Relaxed structures from a DFT study of the Si adatom on Pd/Si-terminated Fe2P-type Pd2Si(10-10)

They can include metastable forms and reference structures, such as a clean host or a free molecule. Learned potentials proposed many of the starting structures, and made any amorphous part.

A slab (Pd60Si31), relaxed in r2SCAN with the first 36 atoms held:
91
Lattice="10.5036 -6.4714 0 10.5036 6.4714 0 0 0 23" pbc="T T F"
Pd 5.252 -1.962 6.5
Pd 8.753 -1.962 6.5
Pd 12.254 -1.962 6.5
Pd 15.755 -1.962 6.5
Pd 8.753 4.509 6.5
Pd 12.254 4.509 6.5
Si 0 0 6.838
Si 3.501 0 6.838
Si 7.002 0 6.838
Si 10.504 0 6.838
Si 14.005 0 6.838
Si 17.506 0 6.838
Pd 7.002 -4.092 7.222
Pd 10.504 -4.092 7.222
Pd 14.005 -4.092 7.222
Pd 7.002 2.379 7.222
Pd 10.504 2.379 7.222
Pd 14.005 2.379 7.222
Si 5.252 -3.236 8.706
Si 8.753 -3.236 8.706
Si 12.254 -3.236 8.706
Pd 3.501 -1.523 8.706
Pd 7.002 -1.523 8.706
Pd 10.504 -1.523 8.706
Pd 14.005 -1.523 8.706
Pd 17.506 -1.523 8.706
Pd 1.751 0.689 8.706
Pd 5.252 0.689 8.706
Pd 8.753 0.689 8.706
Pd 12.254 0.689 8.706
Pd 15.755 0.689 8.706
Pd 19.257 0.689 8.706
Si 5.252 3.236 8.706
Si 8.753 3.236 8.706
Si 12.254 3.236 8.706
Pd 10.504 4.949 8.706
Pd 6.99 -4.09 10.208
Pd 10.522 -4.119 10.212
Pd 13.986 -4.119 10.212
Pd 7.015 2.381 10.208
Pd 10.507 2.377 10.21
Pd 14.002 2.377 10.21
Si 7.03 -0.015 10.535
Si 17.479 -0.015 10.535
Si 3.47 -0.029 10.563
Si 10.507 -0.022 10.563
Si 14.002 -0.022 10.563
Si 10.536 6.442 10.563
Pd 5.233 -1.955 10.893
Pd 8.783 -2.014 10.895
Pd 12.254 -1.975 10.897
Pd 15.726 -2.013 10.895
Pd 8.772 4.516 10.893
Pd 12.254 4.507 10.891
Pd 8.742 -5.362 12.027
Pd 5.263 1.109 12.027
Pd 8.771 1.189 12.089
Pd 12.254 1.176 12.083
Pd 15.738 1.189 12.089
Pd 12.255 -5.269 12.165
Si 7.07 -3.382 12.492
Si 10.427 -3.369 12.483
Si 14.082 -3.369 12.483
Si 6.936 3.09 12.492
Si 10.521 3.116 12.492
Si 13.988 3.116 12.492
Pd 3.484 -0.916 12.838
Pd 7.044 -0.936 12.78
Pd 10.527 -0.943 12.839
Pd 13.982 -0.943 12.839
Pd 17.465 -0.936 12.78
Pd 10.522 5.555 12.838
Pd 5.277 -2.727 13.936
Pd 8.728 3.744 13.936
Pd 12.255 -2.818 14.005
Pd 12.255 3.762 14.012
Pd 8.736 -2.644 14.053
Pd 15.773 -2.644 14.052
Si 5.294 -0.26 14.235
Si 19.215 -0.26 14.235
Si 8.752 -0.12 14.234
Si 15.757 -0.12 14.234
Si 1.751 -0.192 14.312
Si 12.255 -0.147 14.257
Pd 6.946 1.469 14.331
Pd 17.563 1.469 14.331
Pd 10.311 -4.939 14.384
Pd 3.695 1.533 14.384
Pd 10.518 1.487 14.355
Pd 13.991 1.487 14.355
Si 12.255 -4.602 15.658

A slab (Pd60Si31), relaxed in r2SCAN with the first 36 atoms held:
91
Lattice="10.5036 -6.4714 0 10.5036 6.4714 0 0 0 23" pbc="T T F"
Pd 5.252 -1.962 6.5
Pd 8.753 -1.962 6.5
Pd 12.254 -1.962 6.5
Pd 15.755 -1.962 6.5
Pd 8.753 4.509 6.5
Pd 12.254 4.509 6.5
Si 0 0 6.838
Si 3.501 0 6.838
Si 7.002 0 6.838
Si 10.504 0 6.838
Si 14.005 0 6.838
Si 17.506 0 6.838
Pd 7.002 -4.092 7.222
Pd 10.504 -4.092 7.222
Pd 14.005 -4.092 7.222
Pd 7.002 2.379 7.222
Pd 10.504 2.379 7.222
Pd 14.005 2.379 7.222
Si 5.252 -3.236 8.706
Si 8.753 -3.236 8.706
Si 12.254 -3.236 8.706
Pd 3.501 -1.523 8.706
Pd 7.002 -1.523 8.706
Pd 10.504 -1.523 8.706
Pd 14.005 -1.523 8.706
Pd 17.506 -1.523 8.706
Pd 1.751 0.689 8.706
Pd 5.252 0.689 8.706
Pd 8.753 0.689 8.706
Pd 12.254 0.689 8.706
Pd 15.755 0.689 8.706
Pd 19.257 0.689 8.706
Si 5.252 3.236 8.706
Si 8.753 3.236 8.706
Si 12.254 3.236 8.706
Pd 10.504 4.949 8.706
Pd 6.989 -4.09 10.209
Pd 10.523 -4.119 10.212
Pd 13.986 -4.119 10.212
Pd 7.015 2.381 10.209
Pd 10.505 2.377 10.211
Pd 14.003 2.377 10.211
Si 7.032 -0.016 10.536
Si 17.477 -0.016 10.536
Si 3.467 -0.029 10.562
Si 10.504 -0.022 10.562
Si 14.005 -0.022 10.562
Si 10.537 6.442 10.563
Pd 5.234 -1.951 10.892
Pd 8.781 -2.015 10.895
Pd 12.254 -1.973 10.897
Pd 15.727 -2.015 10.895
Pd 8.771 4.521 10.892
Pd 12.254 4.503 10.891
Pd 8.743 -5.366 12.025
Pd 5.262 1.106 12.025
Pd 8.771 1.192 12.091
Pd 12.254 1.17 12.078
Pd 15.738 1.192 12.091
Pd 12.254 -5.267 12.166
Si 7.073 -3.383 12.493
Si 10.423 -3.369 12.483
Si 14.085 -3.369 12.483
Si 6.931 3.089 12.493
Si 10.527 3.115 12.493
Si 13.981 3.115 12.493
Pd 3.48 -0.917 12.838
Pd 7.046 -0.937 12.782
Pd 10.523 -0.943 12.838
Pd 13.985 -0.943 12.838
Pd 17.462 -0.937 12.782
Pd 10.524 5.554 12.838
Pd 5.276 -2.73 13.931
Pd 8.729 3.741 13.931
Pd 12.254 -2.818 14.001
Pd 12.254 3.764 14.021
Pd 8.737 -2.644 14.056
Pd 15.772 -2.644 14.057
Si 5.291 -0.263 14.233
Si 19.217 -0.263 14.233
Si 8.752 -0.116 14.236
Si 15.756 -0.116 14.236
Si 1.751 -0.19 14.314
Si 12.254 -0.153 14.255
Pd 6.941 1.468 14.332
Pd 17.567 1.468 14.332
Pd 10.309 -4.939 14.384
Pd 3.696 1.532 14.383
Pd 10.524 1.487 14.355
Pd 13.985 1.487 14.355
Si 12.255 -4.599 15.656

A slab (Pd60Si31), relaxed in r2SCAN with the first 36 atoms held:
91
Lattice="10.5036 -6.4714 0 10.5036 6.4714 0 0 0 23" pbc="T T F"
Pd 5.252 -1.962 6.5
Pd 8.753 -1.962 6.5
Pd 12.254 -1.962 6.5
Pd 15.755 -1.962 6.5
Pd 8.753 4.509 6.5
Pd 12.254 4.509 6.5
Si 0 0 6.838
Si 3.501 0 6.838
Si 7.002 0 6.838
Si 10.504 0 6.838
Si 14.005 0 6.838
Si 17.506 0 6.838
Pd 7.002 -4.092 7.222
Pd 10.504 -4.092 7.222
Pd 14.005 -4.092 7.222
Pd 7.002 2.379 7.222
Pd 10.504 2.379 7.222
Pd 14.005 2.379 7.222
Si 5.252 -3.236 8.706
Si 8.753 -3.236 8.706
Si 12.254 -3.236 8.706
Pd 3.501 -1.523 8.706
Pd 7.002 -1.523 8.706
Pd 10.504 -1.523 8.706
Pd 14.005 -1.523 8.706
Pd 17.506 -1.523 8.706
Pd 1.751 0.689 8.706
Pd 5.252 0.689 8.706
Pd 8.753 0.689 8.706
Pd 12.254 0.689 8.706
Pd 15.755 0.689 8.706
Pd 19.257 0.689 8.706
Si 5.252 3.236 8.706
Si 8.753 3.236 8.706
Si 12.254 3.236 8.706
Pd 10.504 4.949 8.706
Pd 6.976 -4.1 10.214
Pd 10.516 -4.112 10.221
Pd 14.008 -4.099 10.211
Pd 7.008 2.366 10.221
Pd 10.495 2.359 10.198
Pd 14.022 2.37 10.223
Si 10.522 6.455 10.527
Si 3.437 -0.034 10.581
Si 7.04 -0.03 10.558
Si 10.469 -0.038 10.558
Si 14.032 -0.03 10.555
Si 17.502 -0.036 10.579
Pd 8.752 -2.036 10.897
Pd 12.254 -1.966 10.893
Pd 15.782 -1.984 10.905
Pd 5.226 -1.89 10.892
Pd 12.266 4.448 10.872
Pd 8.741 4.514 10.88
Pd 5.247 1.055 12.008
Pd 12.245 1.084 12.025
Pd 8.738 -5.325 12.067
Pd 12.274 -5.212 12.149
Pd 8.766 1.214 12.117
Pd 15.749 1.159 12.083
Si 7.08 -3.393 12.504
Si 10.447 -3.392 12.524
Si 14.047 -3.389 12.5
Si 7.017 3.099 12.519
Si 10.603 3.102 12.46
Si 13.867 3.094 12.52
Pd 10.551 5.567 12.728
Pd 10.468 -0.955 12.815
Pd 7.054 -0.947 12.821
Pd 14.024 -0.948 12.82
Pd 3.39 -0.961 12.869
Pd 17.534 -0.952 12.87
Pd 5.242 -2.762 13.867
Pd 12.258 -2.735 13.959
Pd 15.759 -2.713 13.997
Pd 8.877 3.698 13.979
Pd 8.752 -2.683 14.072
Si 12.254 -0.253 14.235
Si 5.237 -0.248 14.182
Si 15.757 -0.12 14.226
Pd 12.132 3.771 14.163
Si 19.273 -0.2 14.313
Si 8.758 -0.122 14.262
Pd 6.935 1.458 14.333
Pd 13.93 1.472 14.334
Pd 10.44 -4.979 14.384
Si 1.735 -0.071 14.357
Pd 10.579 1.427 14.372
Pd 3.591 1.466 14.363
Pd 17.539 1.471 14.363
Si 10.508 5.207 15.558

A slab (Pd60Si31), relaxed in r2SCAN with the first 36 atoms held:
91
Lattice="10.5036 -6.4714 0 10.5036 6.4714 0 0 0 23" pbc="T T F"
Pd 5.252 -1.962 6.5
Pd 8.753 -1.962 6.5
Pd 12.254 -1.962 6.5
Pd 15.755 -1.962 6.5
Pd 8.753 4.509 6.5
Pd 12.254 4.509 6.5
Si 0 0 6.838
Si 3.501 0 6.838
Si 7.002 0 6.838
Si 10.504 0 6.838
Si 14.005 0 6.838
Si 17.506 0 6.838
Pd 7.002 -4.092 7.222
Pd 10.504 -4.092 7.222
Pd 14.005 -4.092 7.222
Pd 7.002 2.379 7.222
Pd 10.504 2.379 7.222
Pd 14.005 2.379 7.222
Si 5.252 -3.236 8.706
Si 8.753 -3.236 8.706
Si 12.254 -3.236 8.706
Pd 3.501 -1.523 8.706
Pd 7.002 -1.523 8.706
Pd 10.504 -1.523 8.706
Pd 14.005 -1.523 8.706
Pd 17.506 -1.523 8.706
Pd 1.751 0.689 8.706
Pd 5.252 0.689 8.706
Pd 8.753 0.689 8.706
Pd 12.254 0.689 8.706
Pd 15.755 0.689 8.706
Pd 19.257 0.689 8.706
Si 5.252 3.236 8.706
Si 8.753 3.236 8.706
Si 12.254 3.236 8.706
Pd 10.504 4.949 8.706
Pd 6.997 -4.109 10.205
Pd 10.508 -4.109 10.2
Pd 14.005 -4.101 10.209
Pd 6.997 2.362 10.2
Pd 10.509 2.362 10.205
Pd 14.005 2.366 10.202
Si 3.502 -0.02 10.553
Si 7.006 -0.026 10.557
Si 10.512 -0.024 10.551
Si 14.005 -0.031 10.565
Si 17.498 -0.024 10.552
Si 10.5 6.445 10.558
Pd 5.256 -1.995 10.892
Pd 8.742 -2.001 10.893
Pd 12.253 -2.003 10.899
Pd 15.756 -2.003 10.899
Pd 8.764 4.47 10.893
Pd 12.25 4.477 10.892
Pd 8.761 -5.287 12.077
Pd 12.273 -5.285 12.087
Pd 5.232 1.187 12.088
Pd 8.745 1.183 12.077
Pd 12.267 1.158 12.077
Pd 15.742 1.157 12.077
Si 6.999 -3.371 12.494
Si 10.508 -3.365 12.478
Si 14.004 -3.35 12.519
Si 6.999 3.106 12.478
Si 10.507 3.1 12.494
Si 14.005 3.088 12.487
Pd 14.004 -0.968 12.814
Pd 3.502 -0.924 12.797
Pd 7.002 -0.921 12.812
Pd 10.504 -0.917 12.79
Pd 17.506 -0.917 12.791
Pd 10.503 5.55 12.812
Pd 5.242 -2.707 13.974
Pd 8.765 -2.701 13.966
Pd 8.741 3.771 13.967
Pd 12.264 3.764 13.973
Pd 12.155 -2.618 14.184
Pd 15.854 -2.619 14.183
Si 1.756 -0.195 14.242
Si 5.246 -0.194 14.243
Si 8.765 -0.154 14.231
Si 19.244 -0.153 14.231
Pd 10.526 -5.004 14.345
Si 12.257 -0.18 14.316
Si 15.752 -0.181 14.316
Pd 6.981 1.468 14.345
Pd 10.52 1.477 14.342
Pd 14.005 1.459 14.344
Pd 17.49 1.477 14.341
Pd 3.501 1.497 14.394
Si 14.005 -2.88 15.556

A slab (Pd60Si31), relaxed in r2SCAN with the first 36 atoms held:
91
Lattice="10.5036 -6.4714 0 10.5036 6.4714 0 0 0 23" pbc="T T F"
Pd 5.252 -1.962 6.5
Pd 8.753 -1.962 6.5
Pd 12.254 -1.962 6.5
Pd 15.755 -1.962 6.5
Pd 8.753 4.509 6.5
Pd 12.254 4.509 6.5
Si 0 0 6.838
Si 3.501 0 6.838
Si 7.002 0 6.838
Si 10.504 0 6.838
Si 14.005 0 6.838
Si 17.506 0 6.838
Pd 7.002 -4.092 7.222
Pd 10.504 -4.092 7.222
Pd 14.005 -4.092 7.222
Pd 7.002 2.379 7.222
Pd 10.504 2.379 7.222
Pd 14.005 2.379 7.222
Si 5.252 -3.236 8.706
Si 8.753 -3.236 8.706
Si 12.254 -3.236 8.706
Pd 3.501 -1.523 8.706
Pd 7.002 -1.523 8.706
Pd 10.504 -1.523 8.706
Pd 14.005 -1.523 8.706
Pd 17.506 -1.523 8.706
Pd 1.751 0.689 8.706
Pd 5.252 0.689 8.706
Pd 8.753 0.689 8.706
Pd 12.254 0.689 8.706
Pd 15.755 0.689 8.706
Pd 19.257 0.689 8.706
Si 5.252 3.236 8.706
Si 8.753 3.236 8.706
Si 12.254 3.236 8.706
Pd 10.504 4.949 8.706
Pd 6.994 -4.099 10.239
Pd 10.493 -4.101 10.163
Pd 14.047 -4.129 10.163
Pd 6.965 2.398 10.247
Pd 10.544 2.374 10.242
Pd 13.984 2.388 10.223
Si 17.522 -0.021 10.546
Si 20.937 -0.028 10.542
Si 13.825 -0.055 10.611
Si 3.581 -0.048 10.56
Si 6.958 -0.018 10.564
Si 10.587 -0.027 10.554
Pd 12.336 -2.093 10.902
Pd 5.26 -2.01 10.914
Pd 8.761 -1.934 10.909
Pd 15.616 -1.863 10.943
Pd 8.767 4.436 10.888
Pd 12.261 4.587 10.9
Pd 15.634 0.901 11.939
Pd 1.762 0.999 11.896
Pd 8.776 1.002 11.97
Pd 8.779 -5.188 12.129
Pd 5.226 1.222 12.125
Pd 12.305 1.248 12.175
Si 13.919 -3.378 12.413
Si 10.597 -3.346 12.393
Si 6.889 -3.337 12.521
Si 7.238 3.098 12.541
Si 14.148 3.128 12.509
Si 10.296 3.153 12.513
Pd 10.694 -0.962 12.764
Pd 17.592 -0.917 12.794
Pd 10.413 5.582 12.83
Pd 3.574 -0.901 12.872
Pd 6.961 -0.906 12.87
Pd 13.595 -1.104 13.241
Pd 15.777 -2.783 13.787
Pd 12.231 3.699 13.848
Pd 8.793 -2.768 13.877
Pd 5.264 -2.614 14.123
Si 15.707 -0.354 14.118
Si 1.734 -0.325 14.197
Pd 8.735 3.957 14.22
Pd 10.785 -4.862 14.286
Si 8.825 -0.332 14.26
Si 5.245 0.066 14.278
Si 19.264 0.07 14.274
Pd 7.187 1.497 14.334
Pd 14.267 1.519 14.344
Pd 17.313 1.48 14.275
Pd 3.189 1.627 14.311
Pd 10.199 1.608 14.347
Si 12.168 -2.817 14.515
Si 12.201 0.481 14.537
Pd 10.797 -1.13 15.483

A slab (Pd60Si31), relaxed in r2SCAN with the first 36 atoms held:
91
Lattice="10.5036 -6.4714 0 10.5036 6.4714 0 0 0 23" pbc="T T F"
Pd 5.252 -1.962 6.5
Pd 8.753 -1.962 6.5
Pd 12.254 -1.962 6.5
Pd 15.755 -1.962 6.5
Pd 8.753 4.509 6.5
Pd 12.254 4.509 6.5
Si 0 0 6.838
Si 3.501 0 6.838
Si 7.002 0 6.838
Si 10.504 0 6.838
Si 14.005 0 6.838
Si 17.506 0 6.838
Pd 7.002 -4.092 7.222
Pd 10.504 -4.092 7.222
Pd 14.005 -4.092 7.222
Pd 7.002 2.379 7.222
Pd 10.504 2.379 7.222
Pd 14.005 2.379 7.222
Si 5.252 -3.236 8.706
Si 8.753 -3.236 8.706
Si 12.254 -3.236 8.706
Pd 3.501 -1.523 8.706
Pd 7.002 -1.523 8.706
Pd 10.504 -1.523 8.706
Pd 14.005 -1.523 8.706
Pd 17.506 -1.523 8.706
Pd 1.751 0.689 8.706
Pd 5.252 0.689 8.706
Pd 8.753 0.689 8.706
Pd 12.254 0.689 8.706
Pd 15.755 0.689 8.706
Pd 19.257 0.689 8.706
Si 5.252 3.236 8.706
Si 8.753 3.236 8.706
Si 12.254 3.236 8.706
Pd 10.504 4.949 8.706
Pd 6.996 -4.104 10.236
Pd 10.512 -4.084 10.176
Pd 14.036 -4.118 10.186
Pd 6.95 2.398 10.244
Pd 13.987 2.407 10.212
Pd 10.55 2.373 10.256
Si 10.564 -0.026 10.548
Si 17.518 -0.026 10.546
Si 20.939 -0.025 10.545
Si 3.571 -0.045 10.564
Si 6.947 -0.019 10.565
Si 13.887 -0.048 10.553
Pd 5.271 -1.996 10.913
Pd 8.748 -1.954 10.904
Pd 15.603 -1.865 10.941
Pd 8.754 4.438 10.875
Pd 12.253 4.604 10.89
Pd 12.389 -2.037 10.955
Pd 15.625 0.904 11.925
Pd 1.755 0.989 11.912
Pd 8.749 1.023 11.964
Pd 8.787 -5.206 12.124
Pd 12.374 1.106 12.096
Pd 5.207 1.178 12.115
Si 10.605 -3.343 12.418
Si 6.942 -3.341 12.52
Si 13.819 -3.344 12.465
Si 7.204 3.08 12.539
Si 10.194 3.133 12.517
Si 14.181 3.1 12.495
Pd 10.625 -0.956 12.738
Pd 17.561 -0.938 12.78
Pd 10.396 5.538 12.831
Pd 3.548 -0.952 12.878
Pd 6.995 -0.922 12.874
Pd 13.375 -1.193 13.73
Pd 15.718 -2.82 13.757
Pd 12.201 3.566 13.79
Pd 8.81 -2.797 13.935
Si 15.639 -0.414 14.049
Pd 5.296 -2.619 14.112
Si 1.714 -0.402 14.194
Pd 17.29 1.449 14.247
Pd 8.671 3.971 14.247
Pd 10.756 -4.942 14.292
Si 8.829 -0.369 14.311
Si 5.241 0.014 14.257
Si 19.231 0.04 14.267
Pd 7.151 1.47 14.328
Pd 14.323 1.522 14.335
Pd 3.168 1.557 14.332
Pd 10.078 1.63 14.382
Si 12.17 0.776 14.56
Si 12.1 -2.998 14.715
Pd 10.93 -1.046 15.414
